Relaxed structures from a DFT study of S substituting for Cu at the coincidence interface of Al-terminated θ-CuAl2(001) with two sheets of graphene

They can include metastable forms and reference structures, such as a clean host or a free molecule. Learned potentials proposed many of the starting structures, and made any amorphous part.

A periodic cell (Al60C80Cu30), relaxed in r2SCAN+rVV10 with the first 58 atoms held:
170
Lattice="5.9905 5.9905 0 -11.981 5.9905 0 -0.4196 -0.4196 19.7198" pbc="T T T"
C -1.664 1.918 14.944
C -3.055 2.309 14.935
C 0.729 2.502 14.941
C -0.66 2.914 14.92
C -5.859 3.106 14.927
C -7.25 3.51 14.918
C -1.061 4.307 14.917
C -2.451 4.716 14.936
C -7.655 4.902 14.927
C -9.041 5.315 14.938
C -0.06 5.302 14.94
C -5.254 5.507 14.93
C 3.722 5.499 14.941
C 2.335 5.91 14.925
C -2.864 6.102 14.932
C -4.254 6.506 14.918
C -9.45 6.704 14.92
C -10.842 7.105 14.925
C 1.934 7.302 14.92
C -8.452 7.706 14.935
C 0.545 7.71 14.938
C -4.659 7.897 14.932
C -6.044 8.309 14.936
C -2.257 8.504 14.942
C -8.843 9.097 14.944
C -6.454 9.7 14.917
C -7.846 10.1 14.92
C -5.459 10.701 14.94
C -1.261 0.516 14.996
C 1.737 3.51 14.996
C -3.456 3.708 14.985
C -4.858 4.113 14.963
C 1.332 4.911 14.953
C -6.648 5.902 14.963
C -11.84 6.102 14.953
C -0.46 6.701 14.998
C -1.862 7.109 14.981
C -7.053 7.305 14.985
C -3.652 8.898 14.981
C -4.059 10.301 14.998
Cu -1.098 0.675 17.244
Cu 1.895 3.673 17.244
Cu -3.961 3.789 17.232
Cu -6.971 6.799 17.232
Cu -0.973 6.787 17.231
Cu -3.974 9.788 17.231
Al -3.086 1.701 18.49
Al -6.033 2.825 18.484
Al -0.11 2.755 18.494
Al -7.935 4.728 18.484
Al -1.942 4.727 18.487
Al 3.975 4.66 18.494
Al -10.982 5.792 18.486
Al -4.933 5.828 18.483
Al 1.022 5.769 18.486
Al -9.06 7.675 18.49
Al -3.03 7.73 18.478
Al -6.034 8.819 18.487
Al 1.435 2.11 1.113
Al -1.546 3.215 1.1
Al -5.629 5.134 1.087
Al 0.342 5.12 1.11
Al -8.629 6.229 1.099
Al -2.636 6.229 1.101
Al 3.329 6.205 1.113
Al -4.53 8.126 1.099
Al 1.459 8.124 1.1
Al -7.544 9.213 1.099
Al -1.532 9.226 1.106
Al -5.644 11.105 1.109
Cu -0.608 1.17 2.3
Cu -3.586 4.178 2.284
Cu 2.389 4.163 2.301
Cu -6.583 7.175 2.283
Cu -0.589 7.173 2.288
Cu -3.588 10.171 2.287
Al -2.63 2.142 3.479
Al -5.619 3.212 3.473
Al 0.363 3.201 3.493
Al -7.547 5.143 3.47
Al -1.554 5.139 3.474
Al 4.42 5.136 3.492
Al -10.55 6.206 3.478
Al -4.552 6.207 3.464
Al 1.436 6.202 3.48
Al -8.62 8.132 3.477
Al -2.625 8.136 3.467
Al -5.623 9.206 3.471
Cu -0.598 1.175 4.701
Cu -3.59 4.176 4.679
Cu 2.395 4.172 4.701
Cu -6.585 7.172 4.676
Cu -0.597 7.172 4.683
Cu -3.589 10.165 4.681
Al -4.535 2.125 5.84
Al -1.541 3.228 5.848
Al -5.644 5.121 5.828
Al -8.637 6.226 5.836
Al -2.646 6.223 5.836
Al -4.537 8.116 5.832
Al -7.53 9.217 5.846
Al -1.539 9.22 5.838
Al -5.638 11.109 5.849
Al 1.448 2.129 5.866
Al 0.346 5.126 5.852
Al 3.347 6.218 5.867
Cu -3.594 4.175 7.123
Cu -6.586 7.168 7.121
Cu -0.6 7.176 7.132
Cu -3.586 10.163 7.126
Cu -0.594 1.179 7.161
Cu 2.401 4.176 7.16
Al -2.681 2.108 8.102
Al -5.668 3.261 8.088
Al 0.296 3.284 8.098
Al -7.509 5.103 8.09
Al -1.542 5.121 8.108
Al 4.509 5.063 8.096
Al -10.486 6.241 8.101
Al -4.519 6.241 8.083
Al 1.473 6.261 8.104
Al -8.654 8.083 8.1
Al -2.686 8.081 8.078
Al -5.635 9.212 8.109
C -1.125 0.616 11.62
C -2.517 1.019 11.617
C -0.122 1.62 11.617
C -2.922 2.413 11.609
C -4.316 2.818 11.61
C -0.526 3.012 11.615
C -1.919 3.417 11.61
C -7.115 3.612 11.626
C 1.87 3.612 11.619
C -8.508 4.016 11.618
C 0.477 4.016 11.616
C -4.72 4.211 11.619
C -6.112 4.615 11.627
C 2.874 4.615 11.617
C -2.323 4.809 11.607
C -3.717 5.214 11.615
C -8.912 5.408 11.609
C 0.074 5.409 11.611
C -10.306 5.813 11.607
C -1.319 5.813 11.607
C -6.516 6.007 11.619
C 2.47 6.007 11.615
C -7.909 6.411 11.609
C 1.077 6.412 11.607
C -4.12 6.607 11.62
C -5.513 7.01 11.615
C -10.71 7.207 11.615
C -1.724 7.207 11.618
C -3.117 7.61 11.623
C -8.314 7.805 11.609
C 0.672 7.806 11.609
C -9.707 8.21 11.617
C -0.721 8.21 11.618
C -5.918 8.404 11.607
C -7.311 8.809 11.61
C -3.52 9.003 11.618
C -4.914 9.408 11.607
C -7.715 10.201 11.616
C -5.319 10.801 11.612
C -6.711 11.204 11.617
Cu -1.041 0.731 19.621
Cu 1.95 3.73 19.622
Cu -3.997 3.766 19.606
Cu -6.994 6.764 19.604
Cu -1.004 6.763 19.61
Cu -3.997 9.756 19.61

A slab (Al60C80Cu29S), relaxed in r2SCAN+rVV10 with the first 58 atoms held:
170
Lattice="5.9905 5.9905 0 -11.981 5.9905 0 0 0 29.23" pbc="T T F"
C -1.664 1.918 9.841
C -3.055 2.309 9.832
C 0.729 2.502 9.838
C -0.66 2.914 9.816
C -5.859 3.106 9.823
C -1.061 4.307 9.814
C -2.451 4.716 9.832
C -7.655 4.902 9.823
C 1.332 4.911 9.85
C -9.041 5.315 9.835
C -0.06 5.302 9.836
C -5.254 5.507 9.826
C 3.722 5.499 9.838
C 2.335 5.91 9.822
C -11.84 6.102 9.85
C -2.864 6.102 9.829
C -4.254 6.506 9.815
C -9.45 6.704 9.817
C -10.842 7.105 9.822
C 1.934 7.302 9.817
C -8.452 7.706 9.832
C 0.545 7.71 9.835
C -4.659 7.897 9.829
C -6.044 8.309 9.832
C -2.257 8.504 9.838
C -8.843 9.097 9.841
C -1.26 9.5 9.814
C -6.454 9.7 9.814
C -7.846 10.1 9.816
C -5.459 10.701 9.836
C 1.737 3.51 9.893
C -3.456 3.708 9.882
C -4.858 4.113 9.86
C -6.648 5.902 9.86
C 4.729 6.506 9.893
C -0.46 6.701 9.895
C -1.862 7.109 9.878
C -7.053 7.305 9.882
C -3.652 8.898 9.878
C -4.059 10.301 9.895
Cu -1.098 0.675 12.141
Cu 1.895 3.673 12.141
Cu -3.961 3.789 12.129
Cu -6.971 6.799 12.129
Cu -0.973 6.787 12.128
Cu -3.974 9.788 12.128
Al -3.086 1.701 13.387
Al -0.11 2.755 13.391
Al -7.935 4.728 13.38
Al -1.942 4.727 13.384
Al 3.975 4.66 13.391
Al -10.982 5.792 13.383
Al -4.933 5.828 13.38
Al 1.022 5.769 13.383
Al -9.06 7.675 13.387
Al -3.03 7.73 13.375
Al -6.034 8.819 13.384
Al -0.043 8.815 13.38
C -0.116 1.53 6.486
C -2.916 2.325 6.486
C -4.309 2.728 6.486
C -0.52 2.924 6.486
C -1.913 3.327 6.485
C 1.877 3.523 6.488
C 0.483 3.926 6.487
C -4.713 4.122 6.487
C -6.106 4.525 6.487
C 2.879 4.525 6.486
C -2.317 4.721 6.487
C -3.71 5.125 6.487
C -8.906 5.32 6.486
C 0.08 5.32 6.487
C -10.3 5.723 6.486
C -1.314 5.723 6.488
C -6.51 5.919 6.487
C 2.476 5.919 6.485
C -7.903 6.322 6.487
C 1.082 6.322 6.485
C -4.114 6.518 6.486
C 4.872 6.518 6.488
C -5.507 6.922 6.486
C 3.478 6.921 6.487
C -10.703 7.117 6.486
C -1.718 7.117 6.489
C -3.111 7.521 6.488
C -8.307 7.716 6.487
C 0.679 7.716 6.486
C -9.701 8.12 6.487
C -0.715 8.12 6.487
C -5.911 8.315 6.487
C -7.304 8.719 6.486
C -3.515 8.914 6.488
C -4.908 9.318 6.488
C -1.119 9.513 6.486
C -2.512 9.917 6.487
C -7.708 10.113 6.486
C -5.312 10.711 6.487
C -6.705 11.115 6.487
Cu -1.04 0.728 14.51
Cu 1.952 3.726 14.514
Cu -4 3.77 14.501
Cu -6.995 6.763 14.507
Cu -1.006 6.766 14.502
Cu -3.997 9.755 14.515
Al 1.021 1.685 15.713
Al -1.974 2.798 15.702
Al -6.047 4.724 15.707
Al -0.071 4.699 15.711
Al -9.034 5.804 15.722
Al -3.061 5.814 15.706
Al 2.906 5.78 15.71
Al -4.963 7.708 15.721
Al 1.039 7.712 15.703
Al -7.964 8.783 15.717
Al -1.949 8.812 15.715
Al -6.066 10.678 15.715
Cu -1.032 0.751 16.895
Cu 1.975 3.735 16.914
Cu -4.012 3.766 16.906
Cu -7.002 6.753 16.929
Cu -1.007 6.753 16.891
Cu -4.007 9.75 16.912
Al -3.058 1.73 18.079
Al -0.062 2.787 18.083
Al -7.967 4.731 18.118
Al -1.975 4.718 18.078
Al 4.007 4.711 18.09
Al -10.973 5.792 18.092
Al -4.986 5.796 18.111
Al 1.023 5.777 18.08
Al -9.025 7.702 18.115
Al -3.04 7.709 18.09
Al -6.041 8.773 18.117
Al -0.054 8.785 18.085
Cu -1.039 0.769 19.276
Cu -4.014 3.754 19.304
Cu 1.977 3.753 19.311
Cu -0.994 6.738 19.273
Cu -4.01 9.745 19.31
Cu -7.005 6.752 19.399
Al 1.01 1.703 20.439
Al -3.042 5.803 20.434
Al -1.992 8.75 20.449
Al -6.031 10.738 20.449
Al -1.963 2.803 20.454
Al -6.092 4.695 20.452
Al -0.073 4.707 20.459
Al -9.049 5.81 20.455
Al 2.943 5.788 20.485
Al -4.962 7.687 20.455
Al 1.016 7.71 20.482
Al -7.924 8.806 20.456
Cu -1.009 0.755 21.744
Cu -1.019 6.755 21.741
Cu 1.995 3.732 21.758
Cu -4.032 3.778 21.751
Cu -4.014 9.739 21.759
Al -3.096 1.7 22.719
Al -0.098 2.836 22.709
Al 4.099 4.643 22.711
Al -7.944 4.713 22.728
Al -1.948 4.683 22.712
Al -10.908 5.83 22.73
Al 1.072 5.819 22.717
Al -4.966 5.863 22.699
Al -9.05 7.629 22.695
Al -3.105 7.659 22.727
Al -6.076 8.787 22.731
Al -0.144 8.86 22.706
S -6.999 6.75 23.788
